Relaxed structures: P63/mmc Ti3Al(0001) on I4/mmm Ba2SnO4(001)

3 cells of Ti3Al(0001) on 5 of Ba2SnO4(001), with [11-20] along [1-10]; the film is strained by +2.1% and −1.8% in the plane and +0.0% along its normal. The learned potential PET-MAD placed the film on the substrate, for up to three pairs of terminations. DFT then relaxed up to 6 Å on each side of the interface, with the rest of the substrate held and the rest of the film rigid, and the same atoms of each slab alone.

The interface (15 Al, 30 Ba, 60 O, 15 Sn and 45 Ti atoms), relaxed in r2SCAN+rVV10:
165
Lattice="4.1438 4.1438 0 -12.4314 8.2876 0 0 0 43.2" pbc="T T F"
O -0.004 0.004 6.692
O -4.148 4.147 6.692
O -0.004 4.147 6.692
O -8.292 8.291 6.692
O -4.148 8.291 6.692
Ba -2.071 2.072 6.789
Ba 2.072 2.072 6.789
Ba -6.215 6.216 6.789
Ba -2.071 6.216 6.789
Ba -6.215 10.36 6.789
O -0.002 2.074 8.734
Sn -4.148 4.145 8.731
O -2.075 4.144 8.733
Sn -0.004 4.145 8.731
O 2.069 4.144 8.733
Sn 4.14 4.145 8.731
O -8.29 6.217 8.734
O -4.146 6.217 8.734
O -0.002 6.217 8.734
O -10.362 8.288 8.733
Sn -8.291 8.289 8.731
O -6.219 8.288 8.733
Sn -4.148 8.289 8.731
O -2.075 8.288 8.733
O -8.29 10.361 8.734
Ba -2.076 2.071 10.676
Ba 2.067 2.071 10.676
Ba -6.22 6.215 10.676
Ba -2.076 6.215 10.676
Ba -6.22 10.359 10.676
O -0.001 0.005 10.8
O -4.145 4.149 10.8
O -0.001 4.149 10.8
O -8.288 8.293 10.8
O -4.145 8.293 10.8
O -2.072 2.072 13.297
O 2.072 2.072 13.297
O -6.216 6.216 13.297
O -2.072 6.216 13.297
O -6.216 10.36 13.297
Ba 0 0 13.421
Ba -4.144 4.144 13.421
Ba 0 4.144 13.421
Ba -8.288 8.288 13.421
Ba -4.144 8.288 13.421
Sn -2.072 2.072 15.367
O 0 2.072 15.367
Sn 2.072 2.072 15.367
O -6.216 4.144 15.367
O -2.072 4.144 15.367
O 2.072 4.144 15.367
O -8.288 6.216 15.367
Sn -6.216 6.216 15.367
O -4.144 6.216 15.367
Sn -2.072 6.216 15.367
O 0 6.216 15.367
O -10.36 8.288 15.367
O -6.216 8.288 15.367
O -8.288 10.36 15.367
Sn -6.216 10.36 15.367
Ba 0 0 17.314
Ba -4.144 4.144 17.314
Ba 0 4.144 17.314
Ba -8.288 8.288 17.314
Ba -4.144 8.288 17.314
O -2.072 2.072 17.438
O 2.072 2.072 17.438
O -6.216 6.216 17.438
O -2.072 6.216 17.438
O -6.216 10.36 17.438
O 0.024 4.157 19.836
O -4.131 8.319 19.832
O -4.141 4.141 19.915
Ba -2.058 6.226 19.998
O -0.122 0.123 20.085
Ba -1.989 2 20.082
Ba -6.291 6.298 20.082
O -8.172 8.16 20.086
Ba -10.306 10.314 20.139
Ba -6.263 10.416 20.141
Sn -0.039 4.197 21.841
Sn -4.094 8.248 21.835
Sn -4.131 4.158 21.938
O -10.357 8.301 21.912
O -8.277 10.364 21.906
O -2.05 4.199 21.986
O -4.091 6.237 21.975
O -0.024 6.216 22.013
O -2.075 8.261 22.009
O -0.081 2.24 22.219
O 1.91 4.206 22.249
O -6.051 8.205 22.211
O -8.229 6.049 22.262
Sn -12.427 8.289 22.26
Sn -8.289 8.293 22.259
O -4.112 4.185 23.932
Ba 1.937 2.193 23.995
Ba -2.054 6.235 23.967
Ba -6.098 10.214 24.005
Ba -2.237 2.254 24.083
Ba -6.04 6.052 24.08
O -0.194 4.341 24.791
O -3.973 8.037 24.806
O -9.809 7.623 26.27
O -8.913 10.894 26.27
Ti -0.281 4.402 26.603
Ti -3.916 7.952 26.619
Ti -9.338 9.272 27.228
Ti -7.312 11.352 27.233
Al 0.26 1.744 27.346
Ti -8.571 6.492 27.338
Al -1.066 7.219 27.275
Ti 2.344 3.771 27.378
Ti -3.183 5.119 27.351
Al -6.578 8.552 27.37
Ti -2.469 2.45 27.51
Ti -5.874 5.899 27.502
Ti -1.513 5.644 29.545
Ti -2.305 8.381 29.528
Ti -0.182 0.164 29.555
Ti 1.877 2.116 29.585
Ti -0.832 2.922 29.572
Ti -3.721 3.644 29.608
Al 1.197 4.939 29.601
Al -4.277 6.356 29.596
Ti -7.121 7.068 29.633
Al -9.854 7.679 29.603
Ti -5.048 9.056 29.559
Ti -7.814 9.801 29.564
Al 0.293 1.714 31.887
Ti -2.472 2.345 31.889
Ti 2.383 3.769 31.887
Ti -0.328 4.481 31.888
Ti -3.142 5.151 31.887
Ti -5.853 5.862 31.888
Ti -8.667 6.532 31.887
Al -1.088 7.239 31.887
Ti -3.853 7.87 31.889
Al -6.613 8.62 31.887
Ti -9.378 9.252 31.889
Ti -7.234 11.387 31.888
Ti -0.161 0.159 34.223
Ti 1.85 2.171 34.224
Ti -0.879 2.893 34.232
Ti -3.675 3.553 34.224
Ti -6.404 4.274 34.232
Al 1.219 4.937 34.169
Ti -1.542 5.684 34.223
Al -4.306 6.318 34.169
Ti -7.067 7.066 34.223
Al -9.831 7.699 34.169
Ti -5.057 9.078 34.224
Ti -7.785 9.799 34.232
Ti 2.33 3.817 36.445
Ti -0.276 4.491 36.446
Ti -3.195 5.198 36.445
Ti -5.801 5.872 36.446
Ti -8.72 6.579 36.445
Ti -7.182 11.397 36.446
Al 0.299 1.703 36.549
Ti -2.49 2.275 36.45
Al -1.082 7.228 36.549
Ti -3.871 7.8 36.45
Al -6.607 8.609 36.549
Ti -9.396 9.181 36.45

The strained slab of P63/mmc Ti3Al(0001) alone (15 Al and 45 Ti atoms), relaxed in r2SCAN+rVV10:
60
Lattice="4.1438 4.1438 0 -12.4314 8.2876 0 0 0 22.4" pbc="T T F"
Al 0.324 1.758 6.549
Al -1.058 7.283 6.549
Al -6.582 8.664 6.549
Ti -2.459 2.359 6.64
Ti -0.279 4.541 6.64
Ti -5.804 5.923 6.64
Ti -3.84 7.885 6.64
Ti -9.366 9.266 6.64
Ti -7.185 11.448 6.64
Ti 2.409 3.818 6.682
Ti -3.116 5.199 6.682
Ti -8.641 6.58 6.682
Ti -0.133 0.218 8.861
Ti 1.862 2.215 8.861
Ti -0.87 2.95 8.852
Ti -3.663 3.596 8.861
Ti -6.395 4.332 8.852
Al 1.241 4.985 8.909
Ti -1.515 5.743 8.861
Al -4.284 6.366 8.909
Ti -7.04 7.124 8.861
Al -9.809 7.747 8.909
Ti -5.044 9.121 8.861
Ti -7.776 9.857 8.852
Al 0.317 1.761 11.199
Ti -2.448 2.393 11.2
Ti 2.407 3.817 11.198
Ti -0.304 4.529 11.2
Ti -3.118 5.199 11.198
Ti -5.829 5.91 11.2
Ti -8.643 6.58 11.198
Al -1.064 7.287 11.199
Ti -3.829 7.918 11.2
Al -6.589 8.668 11.199
Ti -9.354 9.3 11.2
Ti -7.21 11.435 11.2
Ti -0.137 0.207 13.534
Ti 1.874 2.219 13.535
Ti -0.855 2.941 13.544
Ti -3.651 3.6 13.535
Ti -6.38 4.322 13.544
Al 1.243 4.984 13.481
Ti -1.518 5.732 13.534
Al -4.282 6.366 13.481
Ti -7.043 7.113 13.534
Al -9.807 7.747 13.481
Ti -5.032 9.126 13.535
Ti -7.761 9.847 13.544
Ti -2.466 2.323 15.762
Ti 2.354 3.865 15.756
Ti -0.252 4.539 15.758
Ti -3.171 5.246 15.756
Ti -5.777 5.92 15.758
Ti -8.696 6.627 15.756
Ti -3.847 7.848 15.762
Ti -9.372 9.229 15.762
Ti -7.158 11.445 15.758
Al 0.324 1.751 15.861
Al -1.058 7.276 15.861
Al -6.583 8.657 15.861
